Relaxed structures from a DFT study of gaseous SeO2(OH)2; name: dihydroxodioxoselenium

They can include metastable forms and fragments. An ion may have rearranged or come apart. Learned potentials proposed many of the starting structures.

The neutral form of SeO2(OH)2 (2 H, 4 O and 1 Se atoms, singlet), relaxed in ωB97X-D3(BJ):
7
pbc="F F F"
Se -0.294 0.299 0.184
O 0.3 1.391 1.165
O -1.821 0.154 -0.212
O 0.219 -1.248 0.766
H 0.947 -1.1 1.389
O 0.611 0.405 -1.286
H 0.038 0.098 -2.005

The cation of SeO2(OH)2 (2 H, 4 O and 1 Se atoms, charge +1, doublet), relaxed in ωB97X-D3(BJ):
7
pbc="F F F"
Se -0.083 -0.199 -0.155
O -1.335 -1.04 0.663
O 0.122 -0.91 -1.539
O 1.192 -0.077 0.928
H 1.742 -0.886 0.967
O -0.485 1.429 -0.097
H -1.153 1.683 -0.767

The anion of SeO2(OH)2 (2 H, 4 O and 1 Se atoms, charge -1, doublet), relaxed in ωB97X-D3(BJ):
7
pbc="F F F"
Se 0.001 0 0.001
O -1.5 0.486 0.393
O 0.704 -1.04 1.035
O 0.912 1.648 0.49
H 0.144 2.231 0.552
O -0.406 -1.297 -1.39
H 0.145 -2.028 -1.081
